Relaxed surfaces of W3O8 (Cmmm)

Miller indices refer to the conventional cell with roughly a = 6.4 Å, b = 10.5 Å, c = 3.8 Å. A slab's termination, or an adsorbate's site, needn't be the most stable one. Unless it was free, the lattice is the bulk crystal's, which may come from another functional.

A (100) slab (32 O and 12 W atoms, net moment 4.5 μB), relaxed in r2SCAN:
44
Lattice="3.7804 0 0 0 10.4603 0 0 0 26.6435" pbc="T T F"
O 0 1.984 7.402
O 0 8.476 7.402
O 0 5.23 8.137
O 1.89 0 8.24
W 0 0 8.442
W 0 3.326 8.597
W 0 7.135 8.597
O 1.89 3.398 8.665
O 1.89 7.062 8.665
O 0 1.469 9.717
O 0 8.991 9.717
O 0 3.607 10.55
O 0 6.853 10.55
W 0 1.899 11.734
O 1.89 1.955 11.728
W 0 5.23 11.74
O 1.89 5.23 11.693
O 1.89 8.506 11.728
W 0 8.561 11.734
O 0 0 11.799
O 0 3.645 12.901
O 0 6.816 12.901
O 0 1.586 13.743
O 0 8.875 13.743
O 0 5.23 14.844
W 0 0 14.904
W 0 3.331 14.909
O 1.89 3.275 14.916
W 0 7.13 14.909
O 1.89 7.185 14.916
O 1.89 0 14.95
O 0 1.623 16.094
O 0 8.837 16.094
O 0 3.761 16.926
O 0 6.7 16.926
O 1.89 1.832 17.978
W 0 1.905 18.046
W 0 8.556 18.046
O 1.89 8.629 17.978
W 0 5.23 18.202
O 1.89 5.23 18.404
O 0 0 18.507
O 0 3.246 19.242
O 0 7.214 19.242

A (310) slab (40 O and 15 W atoms, net moment 4.6 μB), relaxed in r2SCAN with the first 24 atoms held:
55
Lattice="3.7804 0 0 0 16.0093 0 0 0 25.9956" pbc="T T F"
W 0 10.252 10.921
O 1.89 10.252 10.921
O 0 3.181 11.524
O 1.89 13.438 11.566
W 0 13.489 11.576
O 0 8.468 11.766
O 0 15.378 11.959
O 0 6.279 12.152
W 0 1.258 12.342
O 1.89 1.309 12.352
O 0 11.566 12.394
W 0 4.495 12.998
O 1.89 4.495 12.998
O 1.89 7.681 13.643
O 0 13.433 13.602
W 0 7.731 13.654
O 0 2.711 13.843
O 0 9.621 14.036
O 0 0.521 14.229
W 0 11.51 14.419
O 1.89 11.561 14.429
O 0 5.809 14.471
W 0 14.747 15.075
O 1.89 14.747 15.075
O 0 11.773 7.065
O 0 14.788 7.347
O 0 2.036 8.092
W 0 13.028 8.2
O 1.89 13.164 8.377
O 1.89 0.196 8.64
W 0 0.11 8.686
O 0 8.581 9.449
O 0 5.115 9.52
W 0 3.213 9.556
O 1.89 3.224 9.554
O 0 14.575 9.807
O 0 12.119 10.018
O 0 1.245 10.34
O 1.89 6.872 10.314
W 0 6.999 10.302
W 0 1.938 15.678
O 1.89 2.059 15.677
O 0 7.73 15.717
O 0 12.868 15.986
O 0 10.473 16.299
W 0 5.655 16.418
O 1.89 5.686 16.434
O 0 3.799 16.489
O 0 0.358 16.554
W 0 8.579 17.435
O 1.89 8.624 17.446
W 0 11.718 17.662
O 0 6.759 17.996
O 1.89 12.06 17.978
O 0 10.023 18.653
